Relaxed structures from a DFT study of a Si dangling bond (backed by three Si) near the interface of SiO2 on Si(001) under 1.5% biaxial compression

They can include metastable forms and reference structures, such as a clean host or a free molecule. Learned potentials proposed many of the starting structures, and made any amorphous part.

A periodic cell (H11O138Si266, charge -1), relaxed in HSE06:
415
Lattice="10.7253 10.7253 0 -10.7253 10.7253 0 0.5164 0.1638 30.357" pbc="T T T"
O -7.945 8.062 0.169
O 2.785 8.052 0.17
O -2.536 2.658 0.268
O -2.533 13.392 0.269
Si -3.451 17.886 0.505
Si 1.643 6.97 0.628
Si -6.836 9.178 0.641
Si -6.367 14.742 0.63
Si 4.364 14.762 0.634
Si 1.623 17.712 0.631
Si 1.281 1.294 0.741
Si 3.931 9.138 0.656
Si 1.276 12.005 0.742
Si -1.422 3.717 0.846
Si -3.386 7.248 0.821
Si -1.714 8.956 0.801
Si -3.577 12.247 0.806
Si 7.156 12.224 0.814
Si -1.802 19.598 0.761
Si -1.451 14.489 0.862
Si 2.795 5.303 1.874
Si 5.586 8.018 1.922
Si 2.787 16.041 1.867
Si -2.516 5.423 2.023
Si -5.231 8.085 1.993
Si 0.107 8.074 2.013
Si 2.812 10.746 1.985
Si -7.931 10.76 2
Si -2.569 16.232 1.965
Si 0.066 18.807 1.992
Si 8.192 10.636 2.14
Si -5.122 13.446 2.1
Si 5.596 13.431 2.087
Si 0.036 2.568 2.222
Si -2.534 10.678 2.158
Si 0.042 13.32 2.201
Si -6.571 6.649 3.302
Si 4.189 6.661 3.271
Si 1.476 4.016 3.361
Si -3.845 4.085 3.445
Si -1.143 6.682 3.43
Si -9.294 9.412 3.37
Si 1.457 9.425 3.383
Si 6.724 9.391 3.434
Si -6.556 12.086 3.375
Si 4.166 12.078 3.374
Si 1.479 14.748 3.364
Si -3.818 14.845 3.422
Si -1.16 17.395 3.403
Si -3.984 9.418 3.466
Si -1.222 11.982 3.571
Si 9.474 11.955 3.567
Si -7.916 8.028 4.684
Si 2.832 8.017 4.671
Si 2.82 13.417 4.748
Si -2.566 18.759 4.725
Si -2.557 2.687 4.823
Si 0.176 5.342 4.797
Si -5.247 5.383 4.775
Si -2.562 8.038 4.752
Si -5.274 10.766 4.83
Si 5.462 10.756 4.814
Si -7.908 13.415 4.754
Si -2.556 13.431 4.81
Si -5.244 16.108 4.763
Si 0.172 16.081 4.786
Si 0.161 10.679 4.868
Si 0.152 21.398 4.866
Si 1.515 6.714 6.123
Si -6.613 9.365 6.126
Si 4.118 9.368 6.118
Si -6.568 14.758 6.135
Si 4.153 14.754 6.142
Si -3.893 17.441 6.137
Si 1.507 17.435 6.131
Si -1.183 4.008 6.165
Si -3.895 6.714 6.15
Si -1.229 9.351 6.175
Si -9.241 12.071 6.157
Si -3.905 12.101 6.176
Si 1.491 12.077 6.161
Si 6.809 12.091 6.181
Si -1.176 14.74 6.158
Si -1.241 20.064 6.164
Si 0.141 2.668 7.545
Si -2.545 5.354 7.509
Si 2.829 5.374 7.522
Si 0.14 8.016 7.51
Si -5.246 8.06 7.516
Si 5.481 8.057 7.508
Si -7.926 10.712 7.521
Si -2.556 10.734 7.527
Si 2.805 10.71 7.518
Si 8.168 10.728 7.524
Si -5.242 13.432 7.534
Si 0.141 13.398 7.543
Si 5.484 13.431 7.538
Si -2.546 16.081 7.5
Si 2.829 16.102 7.526
Si 0.132 18.743 7.51
Si 1.489 4.019 8.889
Si -1.195 6.679 8.88
Si 4.162 6.715 8.909
Si -3.914 9.406 8.893
Si 1.454 9.377 8.889
Si 6.809 9.403 8.891
Si -6.585 12.073 8.871
Si -1.215 12.064 8.918
Si 4.14 12.072 8.872
Si 9.507 12.059 8.916
Si 1.489 14.745 8.89
Si -3.878 14.755 8.899
Si 6.845 14.755 8.904
Si -1.198 17.402 8.879
Si 4.163 17.439 8.915
Si 1.449 20.099 8.889
Si -2.558 8.028 10.215
Si -2.56 18.751 10.214
Si 0.142 5.339 10.259
Si 2.799 8.055 10.278
Si 0.127 10.71 10.278
Si -5.257 10.767 10.258
Si 5.469 10.765 10.258
Si -7.895 13.41 10.267
Si -2.56 13.411 10.297
Si 2.83 13.409 10.267
Si 8.166 13.409 10.298
Si -5.209 16.095 10.274
Si 0.141 16.066 10.258
Si 5.517 16.097 10.279
Si 2.797 18.781 10.279
Si 0.126 21.435 10.278
Si -3.861 6.712 11.641
Si 1.482 6.664 11.638
Si -6.597 9.441 11.63
Si -1.249 9.352 11.603
Si 4.129 9.441 11.63
Si 9.475 9.351 11.602
Si -9.233 12.058 11.623
Si 1.493 12.059 11.624
Si -6.542 14.747 11.646
Si 4.182 14.747 11.647
Si -3.863 17.436 11.639
Si 1.481 17.389 11.639
Si -1.191 4.023 11.655
Si -3.953 12.101 11.668
Si 6.772 12.101 11.669
Si -1.191 14.749 11.655
Si -5.226 8.097 12.94
Si 5.498 8.095 12.939
Si -2.636 10.671 12.945
Si 8.089 10.671 12.945
Si 0.167 2.664 12.989
Si -2.528 5.368 13.036
Si 2.871 5.36 13.027
Si 0.063 7.965 12.953
Si 0.167 13.389 12.99
Si -2.529 16.093 13.035
Si 2.87 16.085 13.028
Si 0.062 18.691 12.953
Si -7.917 10.762 13.06
Si 2.808 10.761 13.06
Si -5.254 13.457 13.119
Si 5.471 13.456 13.119
Si -1.272 12.016 14.215
Si 9.453 12.016 14.214
Si 4.227 6.783 14.346
Si 1.412 9.3 14.251
Si 4.227 17.509 14.345
Si 1.411 20.025 14.251
Si 1.543 3.981 14.371
Si -3.947 9.375 14.405
Si 6.778 9.374 14.404
Si 1.542 14.706 14.372
Si -1.219 6.692 14.459
Si -6.598 12.103 14.515
Si 4.127 12.102 14.516
Si -3.865 14.828 14.471
Si 6.86 14.828 14.471
Si -1.22 17.417 14.458
Si 0.003 10.588 15.544
Si 10.729 10.59 15.543
Si 0.208 5.319 15.719
Si 2.779 8.065 15.656
Si -2.489 13.359 15.674
Si 8.236 13.36 15.674
Si 0.207 16.045 15.72
Si 2.779 18.791 15.655
Si -5.025 5.683 15.811
Si 5.701 5.683 15.81
Si -2.599 8.057 15.81
Si 8.126 8.057 15.808
Si -5.241 10.73 15.833
Si 5.484 10.729 15.833
Si 2.995 2.909 15.917
Si 2.994 13.633 15.918
O -9.663 11.595 16.284
O 1.063 11.594 16.284
Si -0.787 3.614 16.922
Si -0.786 14.338 16.922
Si 4.169 4.55 17.02
Si 1.765 6.478 17.022
Si 4.169 15.275 17.02
Si 1.765 17.204 17.022
Si -6.807 9.497 17.071
Si 3.919 9.496 17.073
Si -1.456 9.603 17.07
Si 9.269 9.604 17.068
Si -3.59 11.864 17.087
Si 7.134 11.865 17.087
Si 0.798 1.994 17.42
O 2.314 2.58 17.432
Si 0.798 12.718 17.42
O 2.314 13.303 17.434
Si -3.921 7.025 17.462
Si 6.805 7.026 17.46
O 2.976 5.532 17.57
O -2.508 10.745 17.598
O 8.218 10.747 17.598
O 2.976 16.258 17.57
H -7.726 10.438 17.764
H 3 10.437 17.765
H -1.2 4.012 18.274
O 1.089 7.127 18.347
O -5.788 14.69 18.325
H -1.197 14.734 18.276
O 4.936 14.691 18.326
O 1.092 17.857 18.346
O -0.885 8.868 18.416
O -4.098 12.674 18.407
O 6.627 12.675 18.407
O -0.884 19.595 18.414
Si -5.467 8.41 18.599
Si 5.26 8.409 18.6
O 0.256 1.242 18.743
O 0.254 11.964 18.742
O -3.266 4.369 19.138
Si -0.236 7.566 19.133
Si -4.522 14.071 19.09
Si 6.202 14.071 19.091
O -3.264 15.095 19.133
O -1.273 17.045 19.146
Si -0.235 18.293 19.131
O -1.275 6.32 19.153
Si -2.848 5.931 19.348
Si -2.845 16.656 19.343
O -4.865 9.684 19.465
O 5.863 9.684 19.464
O -6.079 7.394 19.745
O 4.653 7.392 19.747
Si -0.016 1.25 20.33
Si -0.018 11.972 20.329
O 0.21 7.995 20.623
O -4.996 13.808 20.592
O 5.725 13.806 20.593
O 0.205 18.722 20.622
O -1.593 11.904 20.737
O 9.134 11.91 20.735
O 0.601 2.614 20.891
O -3.102 6.244 20.935
Si -5.215 10.257 20.944
Si 5.511 10.258 20.942
O -10.043 10.636 20.919
O 0.684 10.635 20.919
O 0.596 13.338 20.888
O -3.097 16.97 20.93
O -6.217 11.518 20.971
O 4.504 11.514 20.967
O 3.165 2.995 21.279
O 3.16 13.715 21.28
Si -6.271 7.534 21.353
Si 4.463 7.533 21.356
Si -6.117 13.056 21.465
Si 4.603 13.051 21.463
Si 0.052 9.293 21.567
O -3.85 10.748 21.623
O 6.874 10.759 21.618
Si 0.047 20.02 21.565
O 2.951 7.132 21.735
O 2.943 17.859 21.732
O 1.441 4.916 21.778
O -5.936 9.063 21.764
O 4.796 9.063 21.766
O -1.54 9.515 21.782
O 9.18 9.521 21.777
Si 1.679 14.029 21.849
O 1.44 15.639 21.77
Si 1.684 3.305 21.852
Si -2.285 10.947 21.857
Si 8.439 10.954 21.854
O -5.298 6.565 22.189
O 5.437 6.566 22.193
Si -3.798 6.018 22.387
Si -3.786 16.746 22.385
Si 2.256 6.001 22.649
Si 2.247 16.726 22.644
O -3.822 4.465 22.849
O -3.81 15.192 22.847
O 0.778 9.073 22.976
O -5.598 13.199 22.991
O 5.122 13.192 22.99
O 0.77 19.799 22.975
O 1.436 2.687 23.319
O -2.078 11.563 23.327
O 8.646 11.57 23.323
O 1.427 13.416 23.318
O 3.397 5.159 23.42
O 3.389 15.89 23.421
O -3.097 6.856 23.582
O -3.076 17.583 23.574
O 1.342 6.671 23.788
Si -4.593 14.16 23.826
Si 6.123 14.155 23.827
O 1.324 17.391 23.777
H 1.869 3.065 24.088
H 1.855 13.795 24.089
Si 0.658 8.063 24.223
Si 0.658 18.789 24.223
O -0.87 7.75 24.544
O -0.866 18.49 24.57
O -3.582 13.23 24.658
O 7.137 13.229 24.659
Si -2.737 11.863 24.764
Si 7.987 11.863 24.761
O -5.433 15.01 24.914
O 5.279 15.002 24.915
Si 3.862 5.016 24.951
Si -2.273 7.114 24.951
Si 3.851 15.739 24.951
Si -2.27 17.84 24.955
O -3.688 10.624 25.219
O 7.04 10.622 25.212
O 1.347 8.726 25.495
O 1.382 19.445 25.479
O 2.719 4.081 25.621
O 3.976 6.456 25.643
O 2.704 14.811 25.622
O 3.976 17.176 25.651
O -2.079 5.716 25.753
O -1.528 12.08 25.805
O 9.197 12.086 25.8
O -2.081 16.439 25.751
O -2.964 8.185 25.946
O 7.746 8.18 25.942
O -5.454 8.734 26.073
O 5.262 8.743 26.07
Si -3.984 9.401 26.242
Si 6.737 9.403 26.24
H -7.872 10.561 26.353
H 2.84 10.562 26.351
O 0.74 2.609 26.482
O 0.739 13.325 26.49
Si -6.321 7.544 26.763
Si 4.404 7.547 26.759
Si -8.638 9.383 26.768
Si 2.081 9.383 26.773
Si 2.017 3.474 26.943
Si 2.011 14.2 26.948
Si -0.756 2.174 26.951
Si -0.759 12.898 26.956
O -1.56 3.547 27.256
Si -1.885 5.133 27.253
O -1.56 14.271 27.256
Si -1.887 15.859 27.254
O 3.079 8.24 27.367
O 3.088 18.97 27.374
O -3.858 9.989 27.749
O 6.862 9.999 27.741
O -7.647 13.24 27.68
O 3.081 13.241 27.673
O -5.523 14.823 27.738
O 5.212 14.813 27.739
O 0.974 20.539 27.848
O 1.634 4.689 27.922
O -5.476 6.755 27.898
O 5.245 6.759 27.892
O 0.984 9.816 27.872
O 1.631 15.407 27.934
O -0.667 5.947 27.966
O -5.367 12.127 28.043
O -0.66 16.67 27.95
O -3.241 5.367 28.084
O 5.347 12.124 28.067
O -3.246 16.077 28.077
O -0.628 11.899 28.223
O 10.106 11.908 28.219
Si -6.196 13.476 28.343
Si 4.523 13.474 28.351
Si -4.805 16.119 28.435
Si 5.919 16.107 28.43
Si -4.629 10.916 28.831
Si 6.094 10.905 28.84
Si 0.574 5.439 28.881
Si 0.074 10.617 28.933
Si 10.809 10.62 28.926
Si 0.568 16.169 28.885
O 1.354 6.622 29.643
O -0.998 9.587 29.578
O 9.741 9.614 29.582
O -5.699 10.01 29.636
O 5.023 10 29.64
O 1.363 17.352 29.634
H -3.141 7.169 29.745
O -0.014 4.382 29.936
O -3.598 11.593 29.858
O 7.126 11.591 29.859
O -6.327 13.73 29.934
O 4.376 13.768 29.934
O -0.023 15.122 29.946
O -5.05 15.98 30.032
O 5.711 15.993 30.038
O -9.723 11.121 30.148
H 2.331 13.137 30.144
H 2.341 2.478 30.202
O 0.935 11.096 30.203
